Relaxed structures from a DFT study of the aqueous equilibrium [AsO2(OH)2]⁻ + C2H2O4 ⇌ [As(C2O4)(OH)4]⁻; ligand, in any protonation state: oxalate

They can include metastable forms and fragments. Learned potentials proposed many of the starting structures.

A dissolved species (1 As, 2 C, 4 H and 8 O atoms, charge -1, singlet), relaxed in B3LYP-D4 in a continuum of water:
15
pbc="F F F"
As -0.316 0.656 0.188
O -0.134 -1.057 1.136
C 0.491 -2.003 0.506
O 0.665 -3.134 0.93
C 1.035 -1.561 -0.882
O 0.774 -0.322 -1.161
O 1.65 -2.332 -1.601
O -1.163 1.333 1.613
O -1.808 -0.1 -0.523
O -0.454 2.032 -0.968
O 1.226 1.238 0.941
H -2.113 1.158 1.518
H -2.09 0.436 -1.283
H 0.261 2.666 -0.792
H 1.977 0.991 0.378

A dissolved species (1 As, 2 C, 4 H and 8 O atoms, charge -1, singlet), relaxed in B3LYP-D4 in a continuum of water:
15
pbc="F F F"
As 0.229 0.227 -0.591
O -1.425 -0.503 0.182
C -1.377 -0.813 1.441
O -2.303 -1.27 2.09
C 0.013 -0.544 2.083
O 0.873 -0.049 1.247
O 0.234 -0.789 3.257
O -0.236 1.88 0.001
O 0.612 -1.505 -0.977
O 1.894 0.718 -1.069
O -0.651 0.518 -2.134
H -0.81 2.292 -0.666
H 1.547 -1.559 -1.238
H 1.989 1.676 -0.941
H -0.588 -0.279 -2.686

A dissolved species (1 As, 2 C, 4 H and 8 O atoms, charge -1, singlet), relaxed in B3LYP-D4 in a continuum of water:
15
pbc="F F F"
As -0.584 -0.148 0.239
O 1.052 -1.177 0.03
C 2.011 -0.59 -0.623
O 3.103 -1.079 -0.849
C 1.638 0.84 -1.11
O 0.437 1.198 -0.779
O 2.43 1.523 -1.74
O -1.373 -1.504 1.115
O -1.907 1.084 0.25
O 0.205 0.497 1.756
O -1.084 -0.887 -1.342
H -1.174 -1.41 2.061
H -0.302 1.276 2.038
H -1.768 -0.319 -1.732
H -2.685 0.696 0.685

A dissolved species with 12 outer waters (1 As, 2 C, 28 H and 20 O atoms, charge -1, singlet), relaxed in B3LYP-D4 in a continuum of water:
51
pbc="F F F"
As -0.791 -0.755 0.436
O -1.874 -1.234 2.024
C -1.351 -0.918 3.166
O -1.892 -1.044 4.253
C 0.09 -0.353 3.036
O 0.505 -0.295 1.813
O 0.75 -0.011 4.007
O -1.375 0.96 0.714
O -0.173 -2.45 0.469
O 0.422 -0.265 -0.809
O -2.193 -1.145 -0.595
H -2.076 1.188 0.083
H 0.805 -2.482 0.298
H 0.162 0.57 -1.288
H -1.944 -1.842 -1.271
O -2.692 0.825 -2.538
H -1.835 1.306 -2.498
H -2.603 0.149 -1.83
O 0.311 2.931 1.602
H -0.253 2.186 1.285
H 1.168 2.516 1.868
O -2.589 -1.086 -4.504
H -2.615 -0.318 -3.878
H -1.927 -0.847 -5.17
O 0.442 4.143 -0.829
H 0.468 3.766 0.09
H 1.34 4.467 -0.997
O 2.985 0.098 0.175
H 3.543 0.452 -0.534
H 2.071 0.074 -0.196
O 2.67 1.721 2.447
H 2.228 1.127 3.082
H 2.847 1.149 1.665
O -0.875 3.37 4.072
H -0.461 3.265 3.182
H -1.299 4.239 4.044
O -0.142 1.929 -2.266
H 0.4 1.93 -3.069
H 0.085 2.769 -1.783
O -1.586 -2.843 -2.595
H -0.61 -2.743 -2.656
H -1.933 -2.291 -3.336
O -0.083 -3.802 2.899
H -0.144 -3.319 2.043
H 0.755 -4.285 2.843
O 2.51 -2.714 -0.095
H 2.853 -1.81 0.07
H 2.292 -2.706 -1.049
O 1.163 -2.24 -2.539
H 1.542 -1.876 -3.353
H 0.909 -1.457 -1.989
